Relaxed surfaces of TiMo2C2 (P-3m1)

Miller indices refer to the conventional cell with roughly a = 3.0 Å, c = 7.3 Å. A slab's termination, or an adsorbate's site, needn't be the most stable one. Unless it was free, the lattice is the bulk crystal's, which may come from another functional.

A (10-12) slab (12 C, 12 Mo and 6 Ti atoms), relaxed in PBEsol:
30
Lattice="2.9834 0 0 0 8.9192 0 0 0 25.3156" pbc="T T F"
C 1.492 4.359 7.255
C 1.492 7.521 7.328
Ti 0 5.949 7.436
Mo 0 2.98 7.47
Mo 0 8.911 7.543
Mo 1.492 1.351 9.506
C 0 2.882 9.45
Ti 1.492 4.442 9.528
C 0 5.972 9.507
Mo 1.492 7.442 9.495
C 1.492 1.376 11.579
Ti 0 2.922 11.595
C 1.492 4.476 11.627
Mo 0 5.943 11.607
Mo 0 8.834 11.605
Ti 1.492 1.444 13.72
C 0 2.991 13.737
Mo 1.492 4.452 13.711
Mo 1.492 7.344 13.708
C 0 8.81 13.688
Mo 0 3.016 15.81
Mo 0 5.844 15.82
C 1.492 7.314 15.809
Ti 0 8.844 15.788
C 1.492 1.485 15.865
Mo 1.492 1.387 17.846
Mo 1.492 4.375 17.773
Ti 1.492 7.338 17.88
C 0 5.765 17.988
C 0 0.008 18.061

A (10-11) slab (12 C, 12 Mo and 6 Ti atoms), relaxed in PBEsol:
30
Lattice="2.9834 0 0 1.4917 7.7154 0 0 0 28.4738" pbc="T T F"
C 2.983 0.684 7.701
Mo 1.492 2.057 7.686
Ti 2.983 6.929 8.211
C 1.492 5.397 8.421
Mo 2.983 4.094 8.943
Mo 2.983 1.175 9.819
C 2.983 7.474 10.21
Ti 1.492 6.005 10.629
C 2.983 4.495 10.957
Mo 1.492 3.09 11.39
Mo 1.492 0.303 12.231
C 1.492 6.615 12.647
Ti 2.983 5.122 13.03
C 1.492 3.626 13.392
Mo 2.983 2.232 13.808
Mo 1.492 7.142 14.666
C 2.983 5.749 15.081
Ti 1.492 4.252 15.444
C 2.983 2.759 15.827
Mo 1.492 1.356 16.243
Mo 2.983 6.284 17.084
C 1.492 4.879 17.517
Ti 2.983 3.369 17.845
C 1.492 1.9 18.263
Mo 2.983 0.484 18.655
Mo 1.492 5.28 19.53
C 2.983 3.977 20.053
Ti 1.492 2.446 20.263
C 2.983 0.975 20.773
Mo 2.983 7.317 20.788

A (10-13) slab (12 C, 12 Mo and 6 Ti atoms), relaxed in PBEsol:
30
Lattice="2.9834 0 0 1.4917 10.6268 0 0 0 24.7629" pbc="T T F"
Mo 2.983 2.151 7.49
C 1.492 3.523 7.538
Ti 2.983 5.022 8.025
C 1.492 6.574 8.228
Mo 2.983 7.889 8.716
Mo 1.492 0.062 9.108
C 2.983 1.559 9.37
Ti 1.492 3.109 9.766
C 2.983 4.609 10.055
Mo 1.492 6.054 10.338
Mo 1.492 8.846 10.918
C 2.983 10.318 11.136
Ti 2.983 1.189 11.483
C 1.492 2.714 11.81
Mo 2.983 4.167 12.089
Mo 2.983 6.984 12.674
C 1.492 8.437 12.953
Ti 2.983 9.962 13.279
C 2.983 0.833 13.627
Mo 1.492 2.306 13.845
Mo 1.492 5.097 14.425
C 2.983 6.542 14.708
Ti 1.492 8.042 14.996
C 2.983 9.592 15.393
Mo 2.983 0.463 15.655
Mo 2.983 3.262 16.047
C 1.492 4.578 16.535
Ti 2.983 6.129 16.738
C 1.492 7.628 17.225
Mo 2.983 9 17.273

A (0001) slab (4 C, 4 Mo and 2 Ti atoms), relaxed in PBEsol:
10
Lattice="2.9834 0 0 -1.4917 2.5837 0 0 0 26.881" pbc="T T F"
Mo 1.492 0.861 7.345
C 0 1.722 8.497
Ti 0 0 9.801
C 1.492 0.861 11.076
Mo 0 1.722 12.256
Mo 1.492 0.861 14.625
C 0 1.722 15.805
Ti 0 0 17.08
C 1.492 0.861 18.384
Mo 0 1.722 19.536
